Relaxed structures from a DFT study of AlH2 adsorbed on Al-terminated Al3Ta(110)

They can include metastable forms and reference structures, such as a clean host or a free molecule. Learned potentials proposed many of the starting structures, and made any amorphous part.

A slab (Al67H2Ta18), relaxed in rev-vdW-DF2 with the first 48 atoms held:
87
Lattice="10.8783 0 0 -2.7196 12.8247 0 0 0 25" pbc="T T F"
Al 1.36 2.138 6
Al 4.079 2.138 6
Al 6.799 2.138 6
Al 9.518 2.138 6
Al -1.36 6.412 6
Al 1.36 6.412 6
Al 4.079 6.412 6
Al 6.799 6.412 6
Al -1.36 10.687 6
Al 1.36 10.687 6
Al 4.079 10.687 6
Al 6.799 10.687 6
Al 0 0 7.36
Ta 2.72 0 7.36
Al 5.439 0 7.36
Ta 8.159 0 7.36
Ta 0 4.275 7.36
Al 2.72 4.275 7.36
Ta 5.439 4.275 7.36
Al 8.159 4.275 7.36
Al 0 8.55 7.36
Ta 2.72 8.55 7.36
Al 5.439 8.55 7.36
Ta 8.159 8.55 7.36
Al 1.36 2.138 8.72
Al 4.079 2.138 8.72
Al 6.799 2.138 8.72
Al 9.518 2.138 8.72
Al -1.36 6.412 8.72
Al 1.36 6.412 8.72
Al 4.079 6.412 8.72
Al 6.799 6.412 8.72
Al -1.36 10.687 8.72
Al 1.36 10.687 8.72
Al 4.079 10.687 8.72
Al 6.799 10.687 8.72
Ta 0 0 10.079
Al 2.72 0 10.079
Ta 5.439 0 10.079
Al 8.159 0 10.079
Al 0 4.275 10.079
Ta 2.72 4.275 10.079
Al 5.439 4.275 10.079
Ta 8.159 4.275 10.079
Ta 0 8.55 10.079
Al 2.72 8.55 10.079
Ta 5.439 8.55 10.079
Al 8.159 8.55 10.079
Al 1.357 2.137 11.434
Al 4.076 2.132 11.402
Al 6.796 2.134 11.407
Al 9.524 2.148 11.423
Al -1.36 6.416 11.396
Al 1.359 6.41 11.414
Al 4.079 6.412 11.416
Al 6.798 6.412 11.413
Al -1.36 10.692 11.413
Al 1.363 10.685 11.414
Al 4.08 10.684 11.412
Al 6.798 10.685 11.412
Ta 2.734 0.004 12.785
Ta -0.007 4.289 12.787
Ta 5.435 4.273 12.782
Ta 2.723 8.552 12.79
Ta 8.155 8.556 12.788
Ta 5.439 12.816 12.78
Al 0.006 0.002 13.021
Al 2.718 4.246 12.982
Al 8.145 4.269 12.974
Al 5.438 8.547 13.01
Al -0.001 8.559 13.018
Al 2.73 12.815 12.999
Al 4.124 2.119 14.027
Al 1.381 6.433 14.047
Al 9.493 6.436 14.016
Al 6.803 2.135 14.053
Al 9.488 2.098 14.056
Al 4.08 6.403 14.058
Al 6.791 6.41 14.053
Al -1.357 10.693 14.056
Al 1.358 10.696 14.052
Al 4.079 10.685 14.052
Al 6.799 10.688 14.052
Al 1.425 2.061 14.177
Al 0.171 3.979 15.455
H 1.359 2.689 15.812
H -0.317 4.37 16.921

A slab (Al67H2Ta18), relaxed in rev-vdW-DF2 with the first 48 atoms held:
87
Lattice="10.8783 0 0 -2.7196 12.8247 0 0 0 25" pbc="T T F"
Al 1.36 2.138 6
Al 4.079 2.138 6
Al 6.799 2.138 6
Al 9.518 2.138 6
Al -1.36 6.412 6
Al 1.36 6.412 6
Al 4.079 6.412 6
Al 6.799 6.412 6
Al -1.36 10.687 6
Al 1.36 10.687 6
Al 4.079 10.687 6
Al 6.799 10.687 6
Al 0 0 7.36
Ta 2.72 0 7.36
Al 5.439 0 7.36
Ta 8.159 0 7.36
Ta 0 4.275 7.36
Al 2.72 4.275 7.36
Ta 5.439 4.275 7.36
Al 8.159 4.275 7.36
Al 0 8.55 7.36
Ta 2.72 8.55 7.36
Al 5.439 8.55 7.36
Ta 8.159 8.55 7.36
Al 1.36 2.138 8.72
Al 4.079 2.138 8.72
Al 6.799 2.138 8.72
Al 9.518 2.138 8.72
Al -1.36 6.412 8.72
Al 1.36 6.412 8.72
Al 4.079 6.412 8.72
Al 6.799 6.412 8.72
Al -1.36 10.687 8.72
Al 1.36 10.687 8.72
Al 4.079 10.687 8.72
Al 6.799 10.687 8.72
Ta 0 0 10.079
Al 2.72 0 10.079
Ta 5.439 0 10.079
Al 8.159 0 10.079
Al 0 4.275 10.079
Ta 2.72 4.275 10.079
Al 5.439 4.275 10.079
Ta 8.159 4.275 10.079
Ta 0 8.55 10.079
Al 2.72 8.55 10.079
Ta 5.439 8.55 10.079
Al 8.159 8.55 10.079
Al 1.36 2.142 11.4
Al 4.081 2.142 11.401
Al 6.804 2.133 11.438
Al 9.512 2.133 11.438
Al -1.36 6.409 11.414
Al 1.36 6.417 11.413
Al 4.079 6.415 11.415
Al 6.8 6.408 11.417
Al -1.36 10.685 11.415
Al 1.359 10.686 11.414
Al 4.079 10.685 11.402
Al 6.8 10.685 11.403
Ta 5.439 12.819 12.735
Ta 2.719 0 12.776
Ta 0.008 4.274 12.789
Ta 5.433 4.269 12.788
Ta 2.716 8.547 12.794
Ta 8.163 8.543 12.795
Al -0.003 0.026 12.973
Al 5.441 0.027 12.972
Al 8.157 4.241 13.048
Al 2.721 4.286 12.995
Al 0 8.554 13.015
Al 5.44 8.557 13.039
Al 1.38 2.146 14.03
Al 4.058 2.145 14.031
Al 1.359 6.407 14.049
Al 4.063 10.693 14.04
Al 6.814 10.693 14.044
Al 4.086 6.407 14.054
Al 6.796 6.404 14.056
Al 9.517 6.404 14.052
Al -1.359 10.699 14.054
Al 1.359 10.699 14.053
Al 6.761 2.155 14.163
Al 9.559 2.159 14.162
Al 8.165 0.323 15.483
H 6.927 1.499 15.866
H 9.396 1.507 15.863

A slab (Al67H2Ta18), relaxed in rev-vdW-DF2 with the first 48 atoms held:
87
Lattice="10.8783 0 0 -2.7196 12.8247 0 0 0 25" pbc="T T F"
Al 1.36 2.138 6
Al 4.079 2.138 6
Al 6.799 2.138 6
Al 9.518 2.138 6
Al -1.36 6.412 6
Al 1.36 6.412 6
Al 4.079 6.412 6
Al 6.799 6.412 6
Al -1.36 10.687 6
Al 1.36 10.687 6
Al 4.079 10.687 6
Al 6.799 10.687 6
Al 0 0 7.36
Ta 2.72 0 7.36
Al 5.439 0 7.36
Ta 8.159 0 7.36
Ta 0 4.275 7.36
Al 2.72 4.275 7.36
Ta 5.439 4.275 7.36
Al 8.159 4.275 7.36
Al 0 8.55 7.36
Ta 2.72 8.55 7.36
Al 5.439 8.55 7.36
Ta 8.159 8.55 7.36
Al 1.36 2.138 8.72
Al 4.079 2.138 8.72
Al 6.799 2.138 8.72
Al 9.518 2.138 8.72
Al -1.36 6.412 8.72
Al 1.36 6.412 8.72
Al 4.079 6.412 8.72
Al 6.799 6.412 8.72
Al -1.36 10.687 8.72
Al 1.36 10.687 8.72
Al 4.079 10.687 8.72
Al 6.799 10.687 8.72
Ta 0 0 10.079
Al 2.72 0 10.079
Ta 5.439 0 10.079
Al 8.159 0 10.079
Al 0 4.275 10.079
Ta 2.72 4.275 10.079
Al 5.439 4.275 10.079
Ta 8.159 4.275 10.079
Ta 0 8.55 10.079
Al 2.72 8.55 10.079
Ta 5.439 8.55 10.079
Al 8.159 8.55 10.079
Al 1.36 2.14 11.414
Al 4.077 2.138 11.416
Al 6.797 2.136 11.413
Al 9.52 2.134 11.396
Al -1.356 6.402 11.421
Al 1.356 6.413 11.435
Al 4.076 6.418 11.402
Al 6.797 6.415 11.408
Al -1.359 10.689 11.416
Al 1.361 10.685 11.413
Al 4.081 10.69 11.412
Al 6.799 10.688 11.412
Ta -0.008 4.262 12.785
Ta 5.433 4.276 12.782
Ta 2.734 8.551 12.785
Ta 8.159 8.552 12.778
Ta 0.003 12.821 12.792
Ta 5.436 12.82 12.787
Al 5.438 0.001 13.012
Al 2.717 4.304 12.982
Al 8.143 4.28 12.973
Al 0.004 8.547 13.023
Al 5.452 8.559 12.998
Al 8.159 12.817 13.019
Al 1.38 2.118 14.049
Al 9.492 2.115 14.016
Al 4.122 6.431 14.027
Al 4.078 10.679 14.049
Al 4.081 2.146 14.057
Al 6.79 2.14 14.053
Al 6.801 6.413 14.054
Al 9.487 6.448 14.055
Al -1.36 10.686 14.055
Al 1.361 10.683 14.055
Al 6.802 10.688 14.054
Al 1.426 6.489 14.178
Al 0.174 4.568 15.454
H 1.355 5.864 15.811
H -0.315 4.173 16.918
